Relaxed structures: amorphous Si39Ta38La23 oxide

A learned potential made each cell by melting and quenching, and DFT then relaxed it at 0 K.

A cell of the glass, with its volume free (La8O68Si13Ta12), relaxed in r2SCAN+rVV10:
101
Lattice="11.3231 0 0 0 11.3231 0 0 0 11.3231" pbc="T T T"
O 8.556 11.222 0.073
O 9.377 5.99 0.288
Ta 3.435 10.318 0.499
Ta 10.189 4.297 0.768
Si 0.842 0.969 0.907
O 1.707 2.389 0.882
O 2.819 8.684 1.07
O 5.865 4.217 1.29
O 2.904 4.659 1.398
Si 8.317 10.479 1.437
O 1.934 11.184 1.369
O 6.947 9.59 1.59
O 8.478 3.926 1.667
O 9.548 9.402 1.766
O 10.948 1.136 1.94
O 4.6 10.741 1.888
Si 7.053 3.884 2.355
O 11.183 3.857 2.483
Si 5.69 9.679 2.623
Ta 2.381 3.219 2.679
O 8.29 0.16 2.751
O 4.804 8.3 2.828
O 10.943 6.676 3.043
O 6.683 2.41 3.055
Ta 2.63 8.716 3.094
O 0.754 9.094 3.147
Ta 10.224 8.471 3.234
O 4.073 3.022 3.283
La 4.39 5.698 3.29
O 6.803 5.055 3.455
O 8.452 7.545 3.515
Si 7.878 1.452 3.601
O 1.597 1.731 3.646
O 9.116 2.461 3.678
Ta 10.943 1.991 3.761
O 1.943 4.626 3.858
O 2.642 7.096 3.852
O 6.093 10.304 4.019
Ta 0.061 5.167 4.177
O 3.143 9.874 4.441
O 9.416 5.107 4.604
Ta 7.893 6.261 4.744
O 9.893 9.423 4.817
O 10.673 0.566 4.944
O 11.255 3.4 5.057
O 7.649 1.009 5.166
O 5.925 6.842 5.37
La 4.992 2.303 5.492
O 4.504 4.681 5.462
O 0.567 6.192 5.69
Ta 8.889 10.898 5.725
La 1.758 11.202 5.757
La 5.278 9.306 5.892
O 7.041 4.774 6.25
O 7.705 9.606 6.204
O 4.676 0.253 6.299
Si 5.585 5.503 6.333
O 8.685 6.93 6.264
O 2.492 2.06 6.406
O 0.621 9.25 6.801
La 9.306 4.585 7.271
Si 1.017 6.117 7.288
O 1.647 4.635 7.439
O 3.116 9.75 7.425
O 9.569 11.047 7.417
La 9.789 8.42 7.581
O 10.826 2.731 7.745
Ta 1.33 2.771 7.735
O 4.97 5.881 7.783
O 2.061 7.285 7.761
Si 1.814 8.903 7.847
O 5.425 2.611 7.879
O 10.94 6.299 8.05
O 1.19 0.624 8.171
O 8.183 2.889 8.265
O 5.874 9.395 8.302
La 4.693 0.241 8.565
Si 6.741 2.443 8.805
O 8.316 6.198 8.858
O 6.907 0.841 9.077
Si 4.429 6.062 9.304
O 1.254 9.53 9.31
O 1.861 2.824 9.537
La 9.303 1.056 9.572
O 4.35 7.639 9.597
Si 1.365 11.157 9.555
O 2.998 5.418 9.739
Si 5.562 8.719 9.718
O 9.513 8.495 9.874
O 2.842 0.065 10.218
O 6.666 3.082 10.326
O 5.498 5.389 10.33
Ta 8.448 7.122 10.388
O 6.763 8.005 10.539
O 4.906 9.918 10.621
O 0.338 0.442 10.716
O 9.967 2.964 10.907
O 4.104 3.168 10.915
Ta 2.308 4.093 10.912
Si 5.507 3.924 11.045
O 0.586 4.809 11.284

A cell of the glass, with its volume free (La7O69Si13Ta13), relaxed in r2SCAN+rVV10:
102
Lattice="11.3927 0 0 0 11.3927 0 0 0 11.3927" pbc="T T T"
Ta 4.101 6.746 0.079
O 4.716 10.313 0.195
O 5.411 5.384 0.265
O 2.742 1.778 0.509
O 7.726 3.141 0.539
O 1.38 11.074 0.5
O 11.314 4.908 0.583
Ta 1.405 9.197 0.566
O 8.85 10.982 0.695
O 8.789 8.266 0.806
O 2.662 5.786 1.037
O 10.932 1.776 1.09
O 5.012 2.612 1.223
O 0.497 7.514 1.161
O 10.897 9.64 1.237
Ta 6.323 4.115 1.394
O 4.71 7.785 1.577
Ta 10.401 0.143 1.838
Si 3.71 1.852 1.825
Ta 1.016 5.764 1.958
O 2.638 9.3 1.988
O 7.544 5.441 2.074
Ta 4.524 9.878 2.112
Ta 10.134 8.009 2.205
O 4.184 0.372 2.348
La 9.47 3.813 2.395
O 6.38 9.604 2.414
O 10.413 6.188 2.607
O 2.954 2.643 2.983
O 0.843 4.102 2.996
O 5.2 4.707 3.042
O 0.536 11.23 3.049
O 7.071 3.039 3.119
O 9.225 0.481 3.192
La 6.234 7.065 3.412
O 8.746 8.414 3.549
O 1.66 6.687 3.555
O 11.201 8.772 3.629
Si 1.88 3.291 3.992
Si 5.947 3.693 4.091
O 4.571 9.653 4.126
Si 0.642 10.052 4.131
La 7.343 10.722 4.22
O 9.576 3.938 4.582
O 2.04 9.444 4.644
O 5.006 2.496 4.679
O 4.34 6.864 4.838
O 2.614 4.486 4.905
O 1.297 2.259 5.036
Ta 2.642 6.346 5.1
O 8.74 6.389 5.122
Si 8.68 7.985 5.17
O 6.464 4.594 5.328
Si 3.456 9.925 5.278
O 7.191 8.543 5.397
O 3.347 0.169 5.472
O 11.389 10.712 5.506
Si 9.497 5.048 5.711
Ta 4.794 1.31 6.135
O 9.858 8.588 6.126
O 10.973 5.53 6.24
O 6.052 11.343 6.179
O 8.808 10.948 6.267
Si 10.181 10.158 6.442
O 3.571 9.213 6.702
O 1.939 6.657 6.866
La 1.351 1.26 7.027
O 8.563 4.641 6.991
O 6.312 2.388 7.075
Ta 6.713 4.188 7.245
O 0.192 3.195 7.527
O 3.735 1.675 7.589
Ta 0.781 4.897 7.611
O 5.112 5.142 7.689
O 2.596 4.328 7.867
O 10.904 10.395 7.889
La 7.436 11.304 8.254
La 2.901 8.239 8.588
O 8.88 1.617 8.683
Si 3.913 4.714 8.756
O 5.16 10.457 9.043
O 7.162 4.04 9.13
O 0.161 5.447 9.313
O 2.026 0.827 9.401
Si 10.9 10.247 9.521
O 3.51 6.071 9.597
O 4.363 3.538 9.704
O 0.771 9.314 9.926
O 9.463 9.578 9.897
O 6.717 1.35 10.03
La 4.376 1.359 10.027
Ta 8.108 2.697 9.978
O 10.938 0.336 10.155
O 5.051 8.037 10.187
O 0.878 3.149 10.34
O 9.712 3.76 10.316
Si 5.501 9.586 10.357
Si 11.187 4.326 10.479
O 7.11 9.66 10.565
Ta 1.069 1.33 10.912
O 2.671 8.108 11.009
Si 8.562 9.609 11.291

A cell of the glass, with its volume free (La8O66Si12Ta12), relaxed in r2SCAN+rVV10:
98
Lattice="11.2704 0 0 0 11.2704 0 0 0 11.2704" pbc="T T T"
O 4.023 6.633 0.012
O 3.854 0.186 0.07
O 2.877 4.138 0.084
La 8.551 4.669 0.092
O 9.228 7.115 0.071
O 0.333 8.716 0.082
O 7.902 2.54 0.521
O 2.019 1.74 0.609
Si 2.773 5.643 0.575
Ta 3.869 2.216 0.652
O 10.696 3.452 0.717
Si 5.432 6.663 0.932
La 1.737 10.655 1.165
O 5.51 1.404 1.492
O 5.697 5.172 1.504
O 7.94 11.098 1.895
Ta 7.252 1.692 2.019
O 5.401 7.849 1.987
La 10.437 7.588 2.072
O 2.878 5.87 2.171
O 3.301 9.484 2.201
O 4.02 3.284 2.305
O 9.688 5.289 2.439
Ta 10.482 3.607 2.535
O 11.146 9.755 2.595
Si 5.309 4.169 2.779
O 6.654 3.33 3.043
O 8.458 8.461 3.005
Si 4.539 8.845 2.97
O 9.166 2.342 3.082
O 0.847 3.59 3.346
O 1.498 0.362 3.416
O 5.662 9.926 3.523
Ta 7.799 10.091 3.493
O 1.113 6.682 3.81
O 7.018 0.824 3.945
O 4.783 5.154 3.954
Ta 3.097 6.103 4.06
O 3.953 7.787 4.109
Ta 0.15 10.627 4.253
O 9.423 10.793 4.337
O 4.48 1.829 4.549
La 2.243 2.338 4.667
O 1.204 9.061 4.77
Ta 5.436 0.378 5.095
O 11.101 1.348 5.099
Si 1.029 7.534 5.198
O 2.633 4.654 5.344
La 8.605 1.803 5.382
O 7.177 10.046 5.528
O 3.926 10.697 5.615
O 2.321 6.954 6.024
O 10.945 7.246 5.999
O 0.366 10.564 6.372
O 6.32 1.225 6.537
O 9.795 3.505 6.468
Si 0.132 0.881 6.641
O 6.771 7.638 6.623
Si 7.482 9.101 6.8
O 9.089 8.796 6.921
O 7.108 4.483 6.977
O 1.531 1.48 7.126
Ta 2.578 5.205 7.273
O 9.069 6.128 7.337
Si 9.965 7.488 7.257
La 2.612 10.39 7.331
O 9.948 0.903 7.367
O 4.116 8.568 7.534
O 3.972 4.109 7.719
O 1.153 4.322 7.861
Ta 6.907 6.182 7.874
Ta 9.041 4.21 7.979
O 7.01 9.864 8.154
La 5.73 2.619 8.365
O 8.394 2.4 8.643
O 10.893 7.679 8.596
O 4.078 0.284 8.7
O 5.229 6.394 8.695
O 2.47 6.57 8.806
Si 9.516 1.222 8.928
O 7.851 7.439 9.047
Ta 4.028 7.83 9.133
O 7.523 4.856 9.309
O 10.172 4.474 9.442
O 8.827 11.188 9.527
O 2.245 8.939 9.554
Si 7.434 10.418 9.623
O 10.854 1.53 9.705
Ta 0.922 7.674 9.975
O 6.27 0.187 10.069
La 0.927 3.259 10.123
O 4.791 9.294 10.124
Si 4.694 10.952 10.065
O 4.739 2.678 10.384
Si 7.927 7.736 10.621
O 7.673 9.311 10.782
O 1.352 6.229 11.236
O 6.689 6.864 11.233

A cell of the glass, with its volume free (La7O69Si13Ta13), relaxed in r2SCAN+rVV10:
102
Lattice="11.4002 0 0 0 11.4002 0 0 0 11.4002" pbc="T T T"
O 10.515 1.135 0.24
O 6.655 5.096 0.208
O 1.679 3.279 0.408
Ta 8.091 6.343 0.37
Si 1.088 4.788 0.455
O 5.66 2.595 0.636
O 7.805 8.134 0.613
Ta 11.393 10.805 0.733
O 7.611 0.59 0.941
O 2.186 5.865 1.024
O 1.589 0.126 1.065
La 3.329 1.838 1.224
O 8.283 2.999 1.212
O 0.348 8.914 1.177
O 11.259 4.779 1.535
O 3.997 4.01 1.988
O 8.824 5.943 1.999
Ta 6.809 1.927 2.145
O 10.22 10.75 2.239
Si 2.885 6.406 2.366
La 7.848 9.906 2.368
O 4.514 6.537 2.496
Si 0.727 8.294 2.61
O 5.724 9.166 2.637
O 2.297 7.88 2.654
O 5.216 1.105 2.869
O 11.197 7.042 3.028
Ta 10.307 5.315 3.094
O 6.505 3.551 3.258
O 2.588 1.76 3.38
O 9.406 3.652 3.447
O 8.105 1.348 3.509
Ta 4.887 4.532 3.484
O 2.633 5.52 3.753
Ta 5.519 7.754 3.819
O 0.613 9.372 3.829
O 10.791 1.401 3.896
Si 9.37 2.172 4.101
O 7.491 8.164 4.226
Ta 10.783 10.834 4.212
O 6.025 5.883 4.368
Ta 3.887 1.073 4.502
O 0.221 4.728 4.497
O 9.038 6.002 4.62
O 9.127 10.278 4.571
O 3.374 10.758 4.576
O 4.263 3.498 4.896
Si 1.587 5.444 5.028
O 4.358 8.216 5.092
Si 8.4 7.336 5.273
O 5.604 1.054 5.599
O 9.326 2.498 5.685
La 7.702 4.285 5.695
O 1.45 6.814 5.849
O 0.351 11.183 5.79
La 2.295 9.241 5.944
O 2.855 1.783 6.106
La 0.433 2.245 6.085
O 2.148 4.368 6.139
O 9.611 7.999 6.105
O 7.331 6.818 6.441
O 5.834 3.365 6.869
Si 5.97 1.734 6.995
Ta 3.73 3.312 6.961
O 7.405 1.364 7.582
O 3.088 10.787 7.649
O 4.214 5.216 7.655
Si 9.936 7.845 7.69
O 8.723 4.595 7.795
O 8.557 10.462 7.793
O 2.99 7.983 7.924
O 10.905 9.132 7.947
O 4.682 1.614 8.011
O 0.033 3.86 7.986
Si 7.033 7.281 7.986
O 5.74 8.253 8.127
O 11.222 0.91 8.167
La 1.809 5.889 8.16
O 10.767 6.532 8.157
O 2.6 3.325 8.436
O 8.482 7.837 8.487
Si 7.568 0.097 8.583
Ta 10.282 10.808 8.64
O 6.588 5.943 8.806
Si 4.259 8.18 8.905
Ta 10.064 4.76 8.977
Si 5.041 5.47 9.034
Ta 4.106 11.297 9.045
O 6.122 11.088 9.102
O 8.729 0.444 9.722
O 4.273 6.737 9.747
La 0.965 2.344 9.809
O 4.119 9.492 9.828
O 5.014 4.125 9.925
O 7.349 2.82 10.139
O 9.976 3.182 10.148
O 3.081 0.917 10.205
O 0.684 5.096 10.302
O 10.999 10.34 10.297
O 9.312 5.91 10.455
Si 6.215 3.659 10.929
Ta 8.835 1.959 11.173

A cell of the glass, with its volume free (La8O68Si13Ta12), relaxed in r2SCAN+rVV10:
101
Lattice="11.3778 0 0 0 11.3778 0 0 0 11.3778" pbc="T T T"
O 7.944 7.971 -0.001
O 1.461 2.521 0.102
O 3.804 1.139 0.291
O 0.56 7.304 0.445
O 7.875 2.109 0.598
O 10.312 3.303 0.576
Si 8.507 9.276 0.813
La 6.02 11.343 0.951
Ta 2.811 8.799 1.327
O 10 9.029 1.444
Ta 2.625 1.95 1.546
Si 9.274 2.438 1.472
O 5.886 7.479 1.611
Si 11.241 7.988 1.753
O 3.044 6.956 1.964
O 4.107 9.93 2.007
O 7.449 9.533 2.079
O 9.861 1.145 2.159
O 1.065 8.988 2.264
O 1.952 0.605 2.542
O 8.819 3.598 2.539
O 4.403 2.075 2.578
O 2.097 3.578 2.607
O 4.681 4.78 2.636
O 10.805 6.829 2.721
Si 3.924 6.156 3.021
Ta 6.408 8.344 3.287
Si 4.93 3.361 3.422
O 6.504 3.181 3.673
La 10.67 10.962 3.692
Si 8.062 3.514 3.922
O 4.821 7.201 3.91
O 7.762 7.548 4.107
La 3.814 11.223 4.185
O 2.838 5.846 4.278
O 5.864 9.848 4.292
Ta 1.727 3.96 4.444
O 2.795 9.074 4.537
O 8.505 10.977 4.501
O 0.924 2.292 4.698
O 3.931 3.392 4.747
O 8.17 4.942 4.744
La 9.985 6.886 4.759
O 8.759 2.439 4.917
O 0.351 5.024 5.034
O 10.566 9.032 5.049
O 5.636 0.906 5.057
Ta 3.111 7.537 5.419
Ta 6.993 11.088 5.547
O 5.759 4.906 5.739
O 0.165 0.114 5.984
O 2.954 0.62 6.178
Si 7.317 5.028 6.151
O 1.476 7.422 6.32
O 4.706 8.077 6.35
Ta 1.378 1.451 6.458
Si 8.568 2.347 6.534
O 2.223 3.656 6.454
Ta 4.235 4.091 6.648
O 7.763 1.005 6.908
O 7.484 6.449 6.917
O 7.777 3.712 6.984
O 3.538 5.846 7.017
O 6.794 9.901 6.958
La 11.044 9.585 7.243
O 10.032 2.335 7.27
O 10.115 6.339 7.261
La 0.994 5.553 7.525
Ta 5.438 7.04 7.749
O 4.488 2.763 7.834
O 1.552 1.611 8.287
O 5.556 5.126 8.316
O 1.664 9.502 8.263
O 9.131 8.702 8.418
Ta 8.874 6.862 8.598
O 10.076 0.052 8.682
Si 10.012 1.639 8.789
O 4.175 7.622 8.907
O 6.759 7.687 9.004
La 7.636 10.469 9.049
O 3.995 10.351 9.204
La 3.598 1.166 9.313
O 8.532 2.017 9.4
O 7.992 5.315 9.415
O 1.505 7.011 9.415
O 11.02 2.599 9.595
Ta 2.843 8.959 9.552
Si 6.458 4.922 9.7
O 10.275 6.664 9.894
O 6.303 0.906 10.203
O 6.358 3.412 10.21
Si 7.318 2.147 10.43
O 0.624 4.84 10.531
Si 0.399 6.475 10.469
O 5.762 5.874 10.782
O 5.967 9.649 10.845
Si 0.161 3.319 10.927
Ta 5.946 7.771 11.13
O 2.023 9.657 11.165
O 3.922 8.085 11.26
O 8.39 10.633 11.352

A cell of the glass, with its volume free (La7O69Si13Ta13), relaxed in r2SCAN+rVV10:
102
Lattice="11.2311 0 0 0 11.2311 0 0 0 11.2311" pbc="T T T"
O 7.576 2.227 0.19
Si 8.857 3.212 0.415
O 9.885 9.761 0.361
O 1.097 0.121 0.496
O 5.117 2.811 0.697
O 7.405 6.722 0.672
Ta 3.562 3.841 0.887
Ta 8.608 8.091 0.895
Si 1.857 10.009 0.884
O 5.194 11.012 0.854
O 9.909 2.092 0.98
O 4.8 5.553 1.001
Ta 0.679 1.977 1.193
O 0.876 8.847 1.498
O 2.528 2.394 1.602
O 8.643 4.293 1.571
O 0.369 3.816 1.989
La 9.166 0.097 2.081
O 2.882 10.182 2.142
O 10.098 7.372 2.203
O 2.64 5.109 2.372
O 8.077 9.044 2.389
Si 5.511 0.118 2.451
O 7.062 0.306 2.702
O 0.4 1.061 2.809
Ta 4.666 6.047 2.797
Si 0.001 8.406 2.804
Si 1.299 4.484 3.145
O 3.644 7.675 3.064
O 5.198 9.799 3.137
O 4.525 1.111 3.205
Si 3.66 9.275 3.243
O 6.233 6.787 3.308
O 4.951 4.29 3.547
La 9.202 4.953 3.544
O 10.463 9.635 3.618
O 1.064 7.986 3.993
O 0.262 5.351 4.08
La 2.495 1.2 4.151
O 7.07 2.555 4.263
O 1.859 3.425 4.251
O 9.312 0.505 4.478
La 6.994 8.816 4.486
Si 5.84 3.553 4.722
O 3.056 9.763 4.666
O 9.642 3.201 5.126
O 6.895 4.758 5.174
Ta 8.303 1.809 5.529
Ta 10.229 10.339 5.516
Ta 1.626 8.776 5.64
O 0.957 10.746 5.734
O 4.944 3.069 5.928
O 6.885 0.503 5.978
O 7.649 6.992 5.967
O 8.757 9.315 5.988
La 0.63 3.992 6.214
O 2.703 7.449 6.343
Si 6.716 5.761 6.431
O 11.112 8.611 6.384
O 5.713 9.225 6.424
O 1.978 2.009 6.573
O 5.153 6.155 6.598
O 4.122 0.404 6.886
O 9.57 0.408 6.921
O 8.144 2.61 7.287
Ta 5.794 10.81 7.278
O 2.562 4.901 7.465
O 10.014 5.361 7.494
Ta 2.251 0.496 7.706
O 7.41 5.083 7.751
Ta 3.586 6.381 7.751
La 8.974 7.574 7.776
O 2.283 9.722 7.954
O 10.706 2.945 8.104
La 4.167 3.067 8.127
Ta 8.98 4.001 8.281
Si 8.969 0.028 8.425
O 7.412 10.991 8.427
O 0.514 0.516 8.537
O 9.649 9.809 8.847
O 2.983 1.316 9.115
O 2.746 7.479 9.082
O 5.108 10.132 9.065
Si 10.995 1.767 9.223
O 4.692 5.701 9.151
O 7.013 7.232 9.183
O 5.827 2.209 9.372
Si 2.148 8.931 9.383
O 9.491 1.128 9.503
O 0.592 8.838 9.781
O 9.195 3.905 10.171
Si 10.312 9.115 10.18
O 9.565 7.672 10.306
Ta 6.062 6.318 10.434
O 0.513 2.38 10.485
O 3.014 4.006 10.463
O 6.588 4.465 10.506
Si 6.247 2.873 10.751
O 2.768 9.549 10.791
Ta 5.564 9.669 10.797
O 5.024 7.906 11.095
O 7.358 9.374 11.076
